Relaxed structures from a DFT study of interstitial F in Ge4Se3S (P-1)

They can include metastable forms and reference structures, such as a clean host or a free molecule. Learned potentials proposed many of the starting structures, and made any amorphous part.

A periodic cell (FGe32S8Se24, charge -1), relaxed in DD-RSH-CAM:
65
Lattice="-11.7588 0.0165 -0.0215 3.5389 -2.9523 -10.8487 -3.7098 -11.5476 0.0072" pbc="T T T"
Ge -11.784 -13.369 -9.587
Ge -1.067 -7.703 -9.601
Ge -5.889 -13.463 -9.472
Ge -3.438 -10.698 -9.451
Ge -9.333 -10.448 -9.466
Ge -6.963 -7.568 -9.507
Ge 1.415 -4.814 -9.471
Ge -4.462 -4.836 -9.448
Se -2.512 -13.812 -9.268
Se -0.107 -10.848 -9.266
Se -3.556 -8.183 -9.281
Se -9.48 -7.908 -9.278
Se -1.091 -5.161 -9.315
Se -5.973 -10.936 -9.205
Se -8.363 -13.86 -9.135
Se -6.979 -5.063 -9.112
S -3.757 -5.424 -7.202
S -2.964 -10.995 -7.079
S -8.956 -10.721 -7.127
Se -0.68 -7.997 -7.052
S -10.069 -5.08 -7.133
Se -7.741 -2.051 -7.072
Se -6.476 -7.96 -7.029
Se -1.699 -2.326 -7.011
Ge -12.347 -10.54 -6.78
Ge -3.873 -7.737 -6.802
Ge -9.926 -7.456 -6.771
Ge -1.459 -4.909 -6.82
Ge 0.811 -1.863 -6.754
Ge -8.908 -13.255 -6.656
Ge -6.592 -10.48 -6.738
Ge -7.561 -4.588 -6.622
F -5.583 -3.794 -6.187
Ge -2.023 -6.965 -4.177
Ge -7.914 -6.923 -4.172
Ge -11.31 -3.953 -4.151
Ge -9.006 -1.155 -4.159
Ge -3.145 -1.161 -4.163
Ge -4.368 -9.751 -4.142
Ge -10.248 -9.737 -4.135
Se -11.261 -6.507 -3.851
Ge -5.586 -3.888 -3.922
Se -10.19 -12.297 -3.806
Se -4.315 -12.293 -3.837
S -1.984 -9.365 -3.786
S -7.871 -9.339 -3.799
Se -5.4 -6.479 -3.849
S -8.94 -3.55 -3.765
S -3.148 -3.554 -3.784
Se -8.36 -6.442 -1.651
Se -2.49 -6.448 -1.682
Se -11.864 -3.586 -1.663
Se -9.439 -0.672 -1.658
Se -10.771 -9.361 -1.636
Se -4.898 -9.37 -1.646
Se -3.566 -0.672 -1.643
Ge -13.295 -9.687 -1.429
Ge -7.421 -9.693 -1.418
Ge -4.987 -6.833 -1.364
Ge -8.518 -3.913 -1.35
Ge -2.644 -3.915 -1.441
Ge -10.848 -6.831 -1.334
Se -5.995 -3.576 -1.338
Ge -0.184 -1.073 -1.34
Ge -6.056 -1.036 -1.258

A periodic cell (FGe32S8Se24, net moment 1 μB), relaxed in DD-RSH-CAM:
65
Lattice="-11.7588 0.0165 -0.0215 3.5389 -2.9523 -10.8487 -3.7098 -11.5476 0.0072" pbc="T T T"
F -4.164 -5.106 -9.971
Ge -11.805 -13.391 -9.618
Ge -5.89 -13.4 -9.589
Ge -1.049 -7.687 -9.577
Ge -6.969 -7.632 -9.578
Ge -3.404 -10.585 -9.48
Ge -9.321 -10.53 -9.46
Ge 1.351 -4.817 -9.463
Se -2.533 -13.817 -9.272
Se -8.435 -13.534 -9.321
Se -0.093 -10.884 -9.25
Se -1.152 -5.161 -9.278
Se -7.287 -5.105 -9.274
Se -5.937 -10.888 -9.238
Se -3.536 -8.079 -9.246
Se -9.459 -7.982 -9.244
Ge -5.015 -4.353 -8.646
S -2.976 -10.958 -7.103
S -8.9 -10.801 -7.079
Se -6.473 -7.958 -7.066
Se -0.653 -7.995 -7.052
S -10.051 -5.108 -7.077
Se -1.766 -2.253 -7.083
Se -7.694 -2.145 -7.091
Ge -2.951 -13.363 -6.762
S -3.846 -5.345 -6.848
Ge -1.491 -4.796 -6.78
Ge -8.887 -13.192 -6.72
Ge -0.605 -10.551 -6.746
Ge -6.491 -10.489 -6.748
Ge -3.912 -7.76 -6.74
Ge -9.914 -7.525 -6.728
Ge -7.709 -4.689 -6.711
Ge -10.222 -9.724 -4.2
Ge -4.353 -9.743 -4.164
Ge -2.031 -6.957 -4.157
Ge -7.893 -6.94 -4.175
Ge -5.421 -3.969 -4.156
Ge 0.446 -3.987 -4.177
Ge -8.996 -1.161 -4.237
Ge -3.114 -1.184 -4.177
Se -10.179 -12.273 -3.93
Se -4.309 -12.292 -3.882
Se -11.266 -6.513 -3.871
S -8.924 -3.576 -3.892
S -1.971 -9.363 -3.827
S -7.841 -9.346 -3.84
Se -5.384 -6.51 -3.838
S -3.047 -3.577 -3.789
Se -10.754 -9.373 -1.703
Se -4.885 -9.374 -1.665
Se -8.328 -6.452 -1.682
Se -2.454 -6.46 -1.658
Se -11.834 -3.598 -1.7
Se -5.985 -3.582 -1.683
Se -9.411 -0.692 -1.73
Se -3.544 -0.67 -1.696
Ge -13.279 -9.717 -1.481
Ge -7.408 -9.689 -1.459
Ge -8.516 -3.904 -1.493
Ge -10.819 -6.846 -1.368
Ge -2.597 -3.926 -1.422
Ge -0.147 -1.084 -1.39
Ge -6.055 -1.042 -1.403
Ge -4.956 -6.842 -1.338
